Relaxed structures from a DFT study of OH on Se's site in free-standing monolayer GaSe

They can include metastable forms and reference structures, such as a clean host or a free molecule. Learned potentials proposed many of the starting structures, and made any amorphous part.

A slab (Ga72HOSe71, charge +2, net moment 1 μB), relaxed in r2SCAN+rVV10:
145
Lattice="22.5035 0 0 -11.2517 19.4886 0 0 0 21" pbc="T T F"
Se -0.001 2.165 7.858
Se 3.767 2.162 8.048
Se 18.737 2.162 8.048
Se -1.881 5.428 8.048
Se 1.881 5.429 8.047
Se -9.366 18.393 8.047
Se 9.365 18.393 8.047
Se 7.499 2.171 8.103
Se 11.252 2.173 8.113
Se 15.004 2.17 8.103
Se 5.631 5.416 8.097
Se 9.374 5.408 8.137
Se 13.13 5.408 8.138
Se 16.873 5.416 8.097
Se -3.755 8.656 8.103
Se 0 8.673 8.071
Se 3.754 8.657 8.103
Se 7.496 8.661 8.14
Se 15.008 8.661 8.136
Se -5.633 11.905 8.112
Se -1.884 11.903 8.128
Se 1.885 11.903 8.124
Se 5.632 11.906 8.112
Se 9.373 11.914 8.14
Se 13.13 11.913 8.136
Se -7.508 15.155 8.102
Se -3.761 15.153 8.13
Se 3.76 15.153 8.122
Se 7.506 15.156 8.103
Se 11.252 15.151 8.096
Se -5.616 18.4 8.072
Se -1.876 18.417 8.129
Se 1.876 18.416 8.125
Se 5.615 18.399 8.07
Se 11.253 8.661 8.173
Se 0.001 15.157 8.169
Ga -0.001 0.053 9.079
Ga -1.829 3.221 9.083
Ga 1.828 3.221 9.08
Ga 5.62 3.252 9.248
Ga 16.883 3.252 9.248
Ga -0.001 6.506 9.207
Ga 3.751 6.489 9.248
Ga 18.752 6.488 9.249
Ga 9.383 16.242 9.248
Ga 13.12 16.242 9.248
Ga -7.493 19.483 9.206
Ga 7.491 19.483 9.206
Ga 7.484 0.009 9.261
Ga 11.254 0.017 9.277
Ga 15.019 0.008 9.261
Ga 9.373 3.237 9.285
Ga 13.131 3.237 9.285
Ga 7.494 6.49 9.281
Ga 11.252 6.478 9.29
Ga 15.01 6.492 9.281
Ga -5.615 9.745 9.285
Ga -1.875 9.724 9.261
Ga 1.874 9.726 9.261
Ga 5.613 9.747 9.284
Ga 9.363 9.751 9.29
Ga 13.143 9.752 9.29
Ga -7.494 13 9.284
Ga -3.767 12.981 9.276
Ga 0.002 12.967 9.268
Ga 3.764 12.985 9.277
Ga 7.492 13.002 9.284
Ga 11.253 13 9.28
Ga -5.644 16.25 9.261
Ga -1.895 16.252 9.268
Ga 1.899 16.253 9.269
Ga 5.64 16.25 9.261
Ga -0.002 0.064 11.518
Ga -1.811 3.211 11.521
Ga 1.815 3.216 11.519
Ga 3.749 0 11.634
Ga 18.752 0 11.634
Ga -0.001 6.496 11.635
Ga 7.474 0.012 11.694
Ga 11.254 0.018 11.71
Ga 15.029 0.011 11.694
Ga 9.362 3.236 11.718
Ga 13.143 3.236 11.718
Ga 5.59 3.258 11.683
Ga 16.914 3.257 11.683
Ga 3.741 6.461 11.683
Ga 7.488 6.487 11.717
Ga 11.252 6.476 11.728
Ga 15.016 6.488 11.717
Ga 18.762 6.459 11.683
Ga -5.609 9.736 11.718
Ga -1.872 9.713 11.694
Ga 1.872 9.716 11.694
Ga 5.607 9.738 11.718
Ga 9.361 9.753 11.728
Ga 13.145 9.753 11.728
Ga -7.499 13.01 11.718
Ga -3.767 12.981 11.71
Ga 0.002 12.964 11.71
Ga 3.765 12.985 11.71
Ga 7.497 13.011 11.717
Ga 11.253 13.007 11.716
Ga -5.652 16.258 11.694
Ga -1.898 16.254 11.71
Ga 1.902 16.254 11.709
Ga 5.647 16.257 11.694
Ga 9.402 16.265 11.682
Ga 13.1 16.265 11.682
O -0.006 2.17 12.169
Se 3.626 2.166 12.783
Se 18.877 2.165 12.782
Se -1.814 5.306 12.783
Se 1.814 5.307 12.783
Se 11.253 8.661 12.847
Se -1.881 11.888 12.846
Se 1.882 11.889 12.85
Se -3.772 15.162 12.844
Se 0.001 15.157 12.81
Se -1.89 18.422 12.846
Se 1.891 18.421 12.849
Se -9.44 18.512 12.783
Se 9.438 18.511 12.783
Se 7.451 2.167 12.865
Se 11.252 2.168 12.885
Se 15.052 2.167 12.864
Se 5.6 5.399 12.868
Se 9.364 5.404 12.872
Se 13.14 5.404 12.872
Se 16.903 5.398 12.869
Se -3.728 8.617 12.864
Se 0 8.622 12.852
Se 3.727 8.618 12.864
Se 7.486 8.655 12.869
Se 15.017 8.655 12.873
Se -5.63 11.907 12.886
Se 5.628 11.908 12.885
Se 9.374 11.925 12.869
Se 13.129 11.924 12.873
Se -7.528 15.199 12.865
Se 3.772 15.163 12.851
Se 7.527 15.199 12.864
Se 11.251 15.186 12.868
Se -5.661 18.426 12.851
Se 5.66 18.425 12.852
H -0.005 2.169 13.142

A slab (Ga72HOSe71, charge +1), relaxed in r2SCAN+rVV10:
145
Lattice="22.5035 0 0 -11.2517 19.4886 0 0 0 21" pbc="T T F"
Se 0.002 2.165 7.862
Se 3.771 2.162 8.054
Se 7.505 2.168 8.115
Se 11.253 2.17 8.128
Se 15 2.168 8.115
Se 18.735 2.162 8.054
Se -1.881 5.433 8.054
Se 1.883 5.433 8.054
Se 5.637 5.42 8.102
Se 9.38 5.416 8.13
Se 13.125 5.416 8.13
Se 16.868 5.42 8.102
Se -3.753 8.663 8.115
Se 0.001 8.683 8.077
Se 3.755 8.664 8.115
Se 7.505 8.664 8.13
Se 11.253 8.662 8.136
Se 15 8.664 8.13
Se -5.628 11.908 8.128
Se -1.877 11.914 8.114
Se 1.879 11.914 8.114
Se 5.63 11.908 8.128
Se 9.377 11.906 8.13
Se 13.128 11.906 8.13
Se 11.253 15.146 8.102
Se -7.501 15.154 8.115
Se -3.747 15.154 8.114
Se 0.001 15.158 8.117
Se 3.749 15.154 8.114
Se 7.503 15.154 8.115
Se -9.362 18.392 8.053
Se -5.608 18.396 8.077
Se -1.87 18.406 8.114
Se 1.871 18.406 8.114
Se 5.609 18.396 8.076
Se 9.364 18.391 8.052
Ga 0 0.05 9.081
Ga -1.829 3.223 9.079
Ga 1.834 3.224 9.083
Ga 0.001 6.518 9.209
Ga -7.483 19.478 9.21
Ga 7.484 19.477 9.208
Ga 11.252 0 9.281
Ga 5.627 3.256 9.252
Ga 9.378 3.251 9.288
Ga 13.127 3.251 9.287
Ga 16.877 3.256 9.251
Ga 3.759 6.494 9.252
Ga 7.507 6.5 9.285
Ga 11.252 6.498 9.296
Ga 14.997 6.5 9.285
Ga 18.746 6.494 9.252
Ga -5.628 9.744 9.287
Ga -1.872 9.749 9.265
Ga 1.874 9.749 9.265
Ga 5.629 9.744 9.288
Ga 9.379 9.744 9.297
Ga 13.126 9.744 9.296
Ga -7.502 12.991 9.287
Ga -3.75 12.993 9.281
Ga 0.001 12.994 9.277
Ga 3.751 12.993 9.282
Ga 7.504 12.99 9.287
Ga 11.253 12.986 9.285
Ga -5.62 16.241 9.265
Ga -1.873 16.24 9.277
Ga 1.875 16.24 9.277
Ga 5.621 16.24 9.264
Ga 9.384 16.236 9.251
Ga 13.122 16.237 9.251
Ga -3.747 19.485 9.265
Ga 3.748 19.485 9.264
Ga 0.001 0.067 11.518
Ga -1.822 3.219 11.517
Ga 1.813 3.211 11.519
Ga 0.002 6.507 11.636
Ga -7.492 19.485 11.637
Ga 7.494 19.483 11.634
Ga 7.494 -0.001 11.697
Ga 11.253 0.001 11.713
Ga 15.011 -0.002 11.697
Ga 9.367 3.25 11.72
Ga 5.598 3.262 11.685
Ga 13.138 3.25 11.72
Ga 16.906 3.261 11.684
Ga 3.747 6.464 11.686
Ga 7.501 6.496 11.718
Ga 11.252 6.496 11.729
Ga 15.003 6.497 11.718
Ga 18.756 6.466 11.685
Ga -5.621 9.736 11.72
Ga -1.869 9.739 11.697
Ga 1.871 9.739 11.698
Ga 5.623 9.735 11.721
Ga 9.377 9.745 11.729
Ga 13.128 9.745 11.729
Ga -7.506 13.001 11.72
Ga -3.75 12.992 11.713
Ga 0.001 12.991 11.709
Ga 3.752 12.992 11.713
Ga 7.508 13 11.72
Ga 11.252 12.992 11.718
Ga -5.627 16.249 11.697
Ga -1.876 16.242 11.709
Ga 1.878 16.242 11.709
Ga 5.629 16.248 11.697
Ga 9.403 16.259 11.684
Ga 13.103 16.259 11.685
O 0.003 2.166 12.165
Se 3.63 2.167 12.78
Se 18.876 2.165 12.779
Se -1.813 5.308 12.78
Se 1.815 5.308 12.779
Se -9.437 18.511 12.78
Se 9.438 18.512 12.779
Se 7.457 2.165 12.858
Se 11.253 2.166 12.877
Se 15.048 2.165 12.858
Se 5.607 5.403 12.869
Se 9.369 5.411 12.885
Se 13.135 5.411 12.885
Se 16.898 5.402 12.868
Se -3.727 8.624 12.858
Se 0.001 8.63 12.852
Se 3.728 8.624 12.859
Se 7.496 8.657 12.885
Se 11.253 8.662 12.89
Se 15.01 8.657 12.885
Se -5.625 11.91 12.877
Se -1.874 11.899 12.868
Se 1.876 11.899 12.868
Se 5.627 11.91 12.877
Se 9.378 11.918 12.886
Se 13.127 11.918 12.885
Se -7.522 15.197 12.858
Se -3.76 15.164 12.868
Se 0.001 15.158 12.87
Se 3.761 15.165 12.868
Se 7.524 15.198 12.857
Se 11.253 15.181 12.868
Se -5.653 18.422 12.852
Se -1.885 18.412 12.868
Se 1.887 18.412 12.868
Se 5.655 18.423 12.851
H 0.008 2.163 13.138

A slab (Ga72HOSe71, charge +1), relaxed in r2SCAN+rVV10:
145
Lattice="22.5035 0 0 -11.2517 19.4886 0 0 0 21" pbc="T T F"
Se 0.001 2.244 7.958
Se -9.285 18.352 8.11
Se 9.287 18.352 8.112
Se 3.767 2.175 8.198
Se 18.738 2.176 8.193
Se -1.877 5.424 8.214
Se 1.879 5.425 8.215
Se 16.87 5.424 8.249
Se 0.001 8.679 8.23
Se 11.253 15.139 8.237
Se -5.6 18.401 8.226
Se 5.6 18.4 8.223
Se 7.506 2.174 8.262
Se 11.252 2.173 8.279
Se 14.998 2.173 8.26
Se 5.635 5.423 8.25
Se 9.379 5.419 8.282
Se 13.125 5.419 8.281
Se -3.75 8.66 8.27
Se 3.752 8.66 8.271
Se 7.503 8.663 8.283
Se 11.253 8.662 8.289
Se 15.002 8.664 8.283
Se -5.625 11.905 8.279
Se -1.876 11.913 8.267
Se 1.877 11.913 8.266
Se 5.626 11.905 8.278
Se 9.375 11.903 8.276
Se 13.13 11.903 8.277
Se -7.497 15.149 8.268
Se 7.498 15.148 8.265
Se -3.745 15.154 8.26
Se 0 15.158 8.27
Se 3.746 15.154 8.259
Se -1.867 18.407 8.26
Se 1.868 18.407 8.259
Ga 0.001 0.018 8.789
Ga 18.715 0.018 9.347
Ga -1.846 3.229 9.289
Ga 1.849 3.232 9.292
Ga 3.787 0.016 9.351
Ga 7.516 0.005 9.413
Ga 11.252 0.003 9.431
Ga 14.989 0.004 9.411
Ga 5.629 3.262 9.402
Ga 9.378 3.254 9.44
Ga 13.127 3.254 9.439
Ga 16.876 3.261 9.398
Ga 0.001 6.516 9.376
Ga 3.752 6.489 9.41
Ga 7.503 6.498 9.438
Ga 11.252 6.497 9.449
Ga 15.002 6.498 9.437
Ga 18.754 6.488 9.408
Ga -5.622 9.74 9.442
Ga -1.868 9.746 9.42
Ga 1.87 9.746 9.42
Ga 5.623 9.74 9.442
Ga 9.377 9.739 9.448
Ga 13.128 9.739 9.448
Ga -3.746 12.993 9.433
Ga 0.001 12.992 9.43
Ga 3.748 12.992 9.432
Ga 7.499 12.98 9.437
Ga 11.253 12.974 9.43
Ga 15.006 12.98 9.438
Ga -5.611 16.243 9.411
Ga -1.873 16.243 9.427
Ga 1.874 16.243 9.426
Ga 5.613 16.243 9.409
Ga 9.386 16.224 9.383
Ga 13.119 16.227 9.385
H 0.008 0.092 10.459
Ga -1.665 3.131 11.725
Ga 1.664 3.133 11.727
Ga 3.776 0.03 11.782
Ga 7.503 0.009 11.844
Ga 15.002 0.009 11.842
Ga 18.728 0.03 11.778
Ga 5.572 3.263 11.834
Ga 16.932 3.263 11.831
Ga -3.719 6.439 11.84
Ga 3.72 6.439 11.841
Ga 0.002 6.499 11.804
Ga -5.622 16.254 11.84
Ga 5.624 16.254 11.838
Ga 9.415 16.277 11.817
Ga 13.089 16.279 11.819
Ga 11.252 0.005 11.863
Ga 9.362 3.252 11.873
Ga 13.143 3.252 11.872
Ga 7.493 6.493 11.871
Ga 11.252 6.494 11.882
Ga 15.012 6.493 11.87
Ga -5.613 9.729 11.875
Ga -1.866 9.735 11.853
Ga 1.867 9.735 11.853
Ga 5.614 9.728 11.875
Ga 9.374 9.742 11.881
Ga 13.131 9.742 11.881
Ga -7.506 12.999 11.869
Ga -3.749 12.994 11.864
Ga 0.001 12.99 11.862
Ga 3.75 12.994 11.863
Ga 7.507 12.999 11.868
Ga 11.252 12.989 11.863
Ga -1.877 16.246 11.86
Ga 1.878 16.246 11.859
Ga 0.001 0.289 12.14
O -0.001 2.162 12.241
Se 3.609 2.172 12.924
Se 18.895 2.172 12.922
Se -1.799 5.284 12.931
Se 1.802 5.286 12.934
Se 7.447 2.17 13.004
Se 11.253 2.169 13.025
Se 15.058 2.17 13.001
Se 5.6 5.401 13.021
Se 9.367 5.413 13.037
Se 13.138 5.413 13.036
Se 16.905 5.4 13.018
Se -3.721 8.613 13.006
Se 0.001 8.633 13.011
Se 3.723 8.613 13.007
Se 7.494 8.657 13.037
Se 11.253 8.664 13.042
Se 15.012 8.656 13.037
Se -5.625 11.913 13.027
Se -1.876 11.901 13.02
Se 1.877 11.901 13.02
Se 5.627 11.913 13.026
Se 9.38 11.923 13.034
Se 13.125 11.922 13.034
Se -7.533 15.213 12.986
Se -3.762 15.168 13.018
Se 0.001 15.162 13.018
Se 3.764 15.169 13.016
Se 7.534 15.213 12.985
Se 11.252 15.192 13.002
Se -5.65 18.428 12.988
Se -1.884 18.415 13.019
Se 1.886 18.415 13.018
Se 5.652 18.429 12.985
Se -9.388 18.515 12.975
Se 9.388 18.514 12.969

A slab (Ga72HOSe71, net moment 1 μB), relaxed in r2SCAN+rVV10:
145
Lattice="22.5035 0 0 -11.2517 19.4886 0 0 0 21" pbc="T T F"
Se -0.041 2.19 8.12
Se 3.757 2.151 8.133
Se 7.502 2.16 8.143
Se 11.243 2.163 8.139
Se 14.981 2.166 8.133
Se 18.706 2.156 8.075
Se 13.107 5.421 8.137
Se 16.858 5.425 8.127
Se -1.89 5.46 8.075
Se -3.762 8.68 8.133
Se 14.986 8.676 8.137
Se -5.628 11.919 8.139
Se -3.734 15.148 8.144
Se -7.495 15.161 8.142
Se -9.36 18.409 8.134
Se -5.604 18.393 8.136
Se -1.859 18.397 8.143
Se 1.868 5.39 8.168
Se 5.614 5.411 8.166
Se 9.361 5.417 8.154
Se 3.748 8.642 8.185
Se 0.006 8.656 8.157
Se 7.491 8.664 8.173
Se 11.235 8.672 8.156
Se -1.864 11.904 8.151
Se 1.888 11.901 8.165
Se 5.632 11.907 8.187
Se 9.37 11.918 8.173
Se 13.116 11.922 8.154
Se 0.017 15.148 8.154
Se 3.765 15.152 8.165
Se 7.517 15.171 8.186
Se 11.248 15.17 8.166
Se 1.886 18.399 8.151
Se 5.634 18.405 8.156
Se 9.394 18.425 8.167
Ga 20.547 3.295 9.234
Ga 0.025 0.037 9.287
Ga 11.263 -0.001 9.304
Ga 15.008 0.007 9.306
Ga 18.755 0.027 9.299
Ga 1.857 3.208 9.287
Ga 5.625 3.237 9.305
Ga 9.373 3.246 9.304
Ga 13.113 3.254 9.297
Ga 16.863 3.253 9.277
Ga -0.022 6.482 9.3
Ga 3.733 6.471 9.34
Ga 7.489 6.494 9.325
Ga 11.238 6.502 9.308
Ga 14.984 6.507 9.291
Ga 18.742 6.507 9.277
Ga -1.878 9.737 9.307
Ga 1.873 9.738 9.329
Ga 5.618 9.737 9.343
Ga 9.367 9.751 9.329
Ga 13.116 9.754 9.308
Ga 16.866 9.754 9.297
Ga -7.501 12.997 9.304
Ga -3.744 12.984 9.304
Ga 0.009 12.984 9.317
Ga 3.753 12.992 9.334
Ga 7.504 13.003 9.343
Ga 11.248 13.004 9.325
Ga -9.366 16.247 9.305
Ga -5.61 16.231 9.299
Ga -1.861 16.232 9.306
Ga 1.888 16.237 9.317
Ga 5.63 16.247 9.329
Ga 9.39 16.27 9.34
Ga -7.478 19.476 9.295
Ga -3.734 19.481 9.299
Ga 11.271 -0.001 11.736
Ga 15.018 0.012 11.739
Ga 0.169 0.056 11.716
Ga 18.777 0.054 11.732
Ga 1.912 3.073 11.716
Ga 5.647 3.23 11.736
Ga 9.38 3.245 11.735
Ga 13.111 3.255 11.728
Ga 16.845 3.263 11.71
Ga 20.495 3.324 11.667
Ga -0.034 6.448 11.732
Ga 11.237 6.502 11.74
Ga 14.978 6.511 11.721
Ga 18.725 6.517 11.711
Ga -1.878 9.726 11.739
Ga 13.114 9.755 11.74
Ga 16.864 9.755 11.728
Ga -7.496 12.991 11.735
Ga -3.739 12.977 11.736
Ga 0.011 12.98 11.749
Ga -9.35 16.232 11.736
Ga -5.598 16.219 11.731
Ga -1.855 16.229 11.738
Ga 1.892 16.238 11.749
Ga -7.437 19.453 11.73
Ga -3.718 19.476 11.731
Ga 3.703 6.422 11.774
Ga 7.485 6.491 11.756
Ga 1.868 9.724 11.759
Ga 5.61 9.725 11.775
Ga 9.365 9.751 11.761
Ga 3.754 12.991 11.766
Ga 7.51 13.016 11.775
Ga 11.248 13.01 11.757
Ga 5.64 16.258 11.759
Ga 9.418 16.32 11.774
O 0.613 1.812 12.481
H -0.245 2.307 12.549
Se 3.804 2.118 12.908
Se 7.518 2.15 12.896
Se 11.25 2.164 12.897
Se 14.98 2.179 12.889
Se 18.704 2.205 12.898
Se 1.797 5.263 12.883
Se -1.934 5.436 12.898
Se 5.615 5.385 12.915
Se 9.368 5.408 12.902
Se 13.114 5.42 12.891
Se 16.853 5.428 12.868
Se -0.007 8.621 12.896
Se 3.725 8.61 12.919
Se -3.773 8.674 12.889
Se 7.496 8.654 12.924
Se 11.245 8.666 12.906
Se 14.991 8.671 12.89
Se -5.625 11.912 12.897
Se -1.867 11.892 12.899
Se 1.879 11.894 12.919
Se 5.629 11.909 12.924
Se 9.381 11.919 12.925
Se 13.128 11.921 12.902
Se -3.728 15.141 12.896
Se 0.016 15.149 12.904
Se -7.479 15.151 12.896
Se 3.766 15.163 12.919
Se 7.533 15.207 12.919
Se 11.271 15.183 12.915
Se -9.308 18.384 12.907
Se -5.577 18.378 12.897
Se -1.849 18.396 12.896
Se 1.895 18.408 12.899
Se 5.658 18.433 12.896
Se 9.468 18.55 12.883

A slab (Ga72HOSe71, net moment 1 μB), relaxed in r2SCAN+rVV10:
145
Lattice="22.5035 0 0 -11.2517 19.4886 0 0 0 21" pbc="T T F"
Se 18.695 2.14 7.785
Se -0.051 2.195 7.803
Se -1.882 5.479 7.784
Se 3.745 2.158 7.904
Se 7.495 2.163 7.903
Se 11.24 2.165 7.896
Se 14.979 2.166 7.884
Se 1.868 5.393 7.921
Se 5.617 5.415 7.916
Se 9.364 5.417 7.911
Se 13.111 5.419 7.89
Se 16.864 5.423 7.867
Se 3.748 8.645 7.935
Se -3.761 8.684 7.884
Se 0.007 8.668 7.898
Se 7.493 8.664 7.926
Se 11.239 8.67 7.91
Se 14.99 8.674 7.89
Se -5.63 11.922 7.896
Se -1.868 11.912 7.901
Se 1.885 11.906 7.915
Se 5.63 11.908 7.938
Se 9.371 11.917 7.926
Se 13.119 11.921 7.911
Se -7.501 15.166 7.902
Se -3.742 15.155 7.902
Se 0.01 15.153 7.908
Se 3.76 15.153 7.916
Se 7.515 15.169 7.935
Se 11.247 15.166 7.916
Se -9.372 18.416 7.903
Se -5.612 18.399 7.892
Se -1.867 18.402 7.902
Se 1.878 18.401 7.901
Se 5.625 18.398 7.897
Se 9.392 18.422 7.92
Ga 20.531 3.306 8.945
Ga 18.744 0.029 9.034
Ga 0.009 0.079 9.015
Ga 1.811 3.202 9.014
Ga 16.878 3.246 9.013
Ga -3.748 6.499 9.013
Ga -0.029 6.492 9.035
Ga 14.994 6.502 9.039
Ga 11.258 0.001 9.06
Ga 15.004 0.005 9.053
Ga 5.621 3.246 9.063
Ga 9.371 3.247 9.063
Ga 13.116 3.253 9.051
Ga 3.737 6.475 9.088
Ga 7.492 6.496 9.079
Ga 11.245 6.501 9.063
Ga -1.878 9.742 9.053
Ga 1.871 9.742 9.077
Ga 5.619 9.739 9.094
Ga 9.37 9.749 9.082
Ga 13.12 9.75 9.063
Ga 16.869 9.754 9.051
Ga -7.502 12.999 9.062
Ga -3.747 12.988 9.06
Ga 0.006 12.988 9.069
Ga 3.751 12.994 9.085
Ga 7.504 13.002 9.093
Ga 11.249 13.001 9.078
Ga -9.376 16.247 9.062
Ga -5.617 16.237 9.058
Ga -1.866 16.237 9.063
Ga 1.883 16.24 9.069
Ga 5.627 16.247 9.077
Ga 9.389 16.264 9.088
Ga -7.483 19.479 9.053
Ga -3.742 19.484 9.059
Ga 0.11 0.089 11.447
Ga 1.85 3.109 11.446
Ga -1.859 3.245 11.384
Ga 16.893 3.253 11.448
Ga 18.756 6.484 11.448
Ga 11.268 0.001 11.492
Ga 15.017 0.012 11.485
Ga 18.768 0.054 11.468
Ga 5.648 3.247 11.494
Ga 9.383 3.245 11.494
Ga 13.126 3.252 11.482
Ga 3.715 6.434 11.521
Ga -0.039 6.459 11.469
Ga 7.491 6.495 11.511
Ga 11.247 6.499 11.495
Ga 14.995 6.501 11.47
Ga -5.629 9.746 11.482
Ga -1.877 9.729 11.485
Ga 1.866 9.728 11.507
Ga 5.612 9.729 11.526
Ga 9.37 9.749 11.514
Ga 13.123 9.748 11.495
Ga -7.495 12.99 11.494
Ga -3.743 12.98 11.492
Ga 0.007 12.983 11.501
Ga 3.752 12.993 11.516
Ga 7.509 13.013 11.526
Ga 11.249 13.003 11.511
Ga -9.362 16.223 11.493
Ga -5.607 16.228 11.49
Ga -1.861 16.234 11.494
Ga 1.888 16.241 11.501
Ga 5.637 16.259 11.507
Ga 9.414 16.303 11.52
Ga -7.455 19.463 11.485
Ga -3.73 19.48 11.491
O 0.56 1.841 12.267
Se 3.772 2.145 12.634
Se 15.009 2.18 12.628
Se 18.769 2.204 12.617
Se 1.8 5.285 12.62
Se -1.901 5.387 12.619
Se 13.127 5.418 12.643
Se 16.876 5.416 12.608
Se -0.008 8.625 12.643
Se -3.759 8.652 12.628
Se 15 8.661 12.642
Se -9.346 18.398 12.634
Se 5.656 18.434 12.643
Se 9.452 18.535 12.62
Se 7.512 2.156 12.655
Se 11.257 2.166 12.652
Se 5.618 5.396 12.674
Se 9.374 5.41 12.657
Se 3.726 8.618 12.669
Se 7.498 8.657 12.677
Se 11.25 8.663 12.66
Se -5.623 11.907 12.652
Se -1.87 11.894 12.651
Se 1.877 11.897 12.669
Se 5.627 11.91 12.675
Se 9.38 11.916 12.677
Se 13.13 11.915 12.657
Se -3.736 15.146 12.652
Se -7.486 15.154 12.655
Se 0.012 15.152 12.657
Se 3.764 15.165 12.669
Se 7.528 15.202 12.669
Se 11.264 15.174 12.673
Se -5.596 18.389 12.658
Se -1.857 18.401 12.652
Se 1.894 18.411 12.652
H 0.735 1.74 13.216

A slab (Ga72HOSe71, net moment 1 μB), relaxed in r2SCAN+rVV10:
145
Lattice="22.5035 0 0 -11.2517 19.4886 0 0 0 21" pbc="T T F"
Se 0.022 2.152 7.845
Se 18.714 2.155 7.937
Se -1.886 5.453 7.936
Se 3.778 2.152 7.996
Se 7.511 2.163 8.039
Se 1.873 5.406 8.027
Se 5.626 5.415 8.045
Se 0 8.669 8.043
Se -3.738 15.147 8.044
Se -7.493 15.151 8.039
Se 11.251 15.157 8.045
Se -9.351 18.39 7.996
Se -5.599 18.39 8.017
Se -1.859 18.4 8.044
Se 5.62 18.403 8.043
Se 9.382 18.411 8.027
Se 11.255 2.167 8.055
Se 15.001 2.175 8.057
Se 9.373 5.416 8.058
Se 13.121 5.417 8.063
Se 16.87 5.418 8.076
Se -3.759 8.659 8.057
Se 3.749 8.651 8.063
Se 7.498 8.664 8.066
Se 11.245 8.666 8.065
Se 14.996 8.665 8.063
Se -5.626 11.906 8.055
Se -1.871 11.904 8.053
Se 1.882 11.906 8.054
Se 5.63 11.908 8.073
Se 9.373 11.912 8.066
Se 13.123 11.911 8.058
Se 0.01 15.152 8.052
Se 3.757 15.154 8.054
Se 7.51 15.164 8.064
Se 1.883 18.405 8.053
Ga -1.858 3.239 9.026
Ga 0.027 0.048 9.085
Ga 1.848 3.2 9.084
Ga 11.262 0 9.21
Ga 15.005 0.014 9.211
Ga 18.749 0.034 9.16
Ga 5.632 3.243 9.187
Ga 9.38 3.247 9.21
Ga 13.132 3.248 9.22
Ga 16.917 3.248 9.221
Ga -3.731 6.462 9.221
Ga -0.031 6.483 9.16
Ga 3.741 6.478 9.207
Ga 7.497 6.495 9.217
Ga 11.248 6.498 9.222
Ga 14.994 6.501 9.227
Ga -5.624 9.74 9.22
Ga -1.886 9.735 9.211
Ga 1.87 9.741 9.213
Ga 5.62 9.739 9.228
Ga 9.372 9.747 9.226
Ga 13.124 9.747 9.222
Ga -7.498 12.99 9.211
Ga -3.746 12.984 9.211
Ga 0.004 12.986 9.212
Ga 3.749 12.994 9.222
Ga 7.503 13 9.228
Ga 11.251 12.997 9.217
Ga -9.369 16.238 9.186
Ga -5.613 16.232 9.193
Ga -1.865 16.235 9.206
Ga 1.883 16.24 9.213
Ga 5.626 16.247 9.213
Ga 9.388 16.258 9.207
Ga -7.477 19.475 9.158
Ga -3.737 19.482 9.193
Ga 19.886 3.677 11.256
Ga 0.091 0.102 11.514
Ga 1.833 3.117 11.513
Ga 11.261 0 11.642
Ga 15.009 0.015 11.644
Ga 18.763 0.055 11.593
Ga 5.622 3.244 11.619
Ga 9.368 3.246 11.641
Ga 3.714 6.434 11.639
Ga -0.042 6.46 11.593
Ga 7.488 6.493 11.649
Ga -1.885 9.731 11.644
Ga 1.865 9.73 11.642
Ga -7.503 13.001 11.642
Ga -3.745 12.984 11.643
Ga 0.005 12.985 11.644
Ga 11.248 13.006 11.649
Ga -9.375 16.246 11.618
Ga -5.613 16.233 11.625
Ga -1.866 16.235 11.637
Ga 1.884 16.24 11.644
Ga 5.633 16.257 11.642
Ga 9.412 16.303 11.64
Ga -7.468 19.47 11.591
Ga -3.738 19.482 11.624
Ga 13.118 3.248 11.652
Ga 16.875 3.254 11.656
Ga 11.241 6.499 11.654
Ga 14.984 6.507 11.657
Ga 18.747 6.496 11.655
Ga 5.61 9.727 11.66
Ga 9.367 9.75 11.658
Ga -5.631 9.752 11.652
Ga 13.12 9.753 11.654
Ga 3.749 12.993 11.653
Ga 7.508 13.014 11.661
O 0.388 1.942 12.194
Se 3.723 2.145 12.741
Se 1.796 5.27 12.725
Se -9.373 18.441 12.74
Se 9.461 18.546 12.726
Se 7.484 2.157 12.789
Se 11.237 2.164 12.805
Se 14.974 2.164 12.822
Se 18.767 2.163 12.819
Se -1.866 5.403 12.819
Se 5.606 5.392 12.801
Se 9.361 5.409 12.807
Se 13.111 5.416 12.815
Se 16.859 5.425 12.81
Se -0.003 8.621 12.779
Se 3.722 8.611 12.799
Se -3.763 8.687 12.822
Se 7.491 8.656 12.816
Se 11.243 8.667 12.814
Se 14.992 8.675 12.815
Se -5.632 11.924 12.805
Se -1.869 11.901 12.802
Se 1.877 11.896 12.808
Se 5.626 11.909 12.81
Se 9.377 11.921 12.816
Se 13.123 11.925 12.807
Se -7.502 15.177 12.788
Se -3.745 15.155 12.795
Se 0.008 15.153 12.801
Se 3.763 15.163 12.808
Se 7.531 15.208 12.8
Se 11.261 15.185 12.801
Se -5.616 18.4 12.78
Se -1.87 18.402 12.795
Se 1.886 18.404 12.802
Se 5.66 18.429 12.779
H 0.289 2.002 13.155
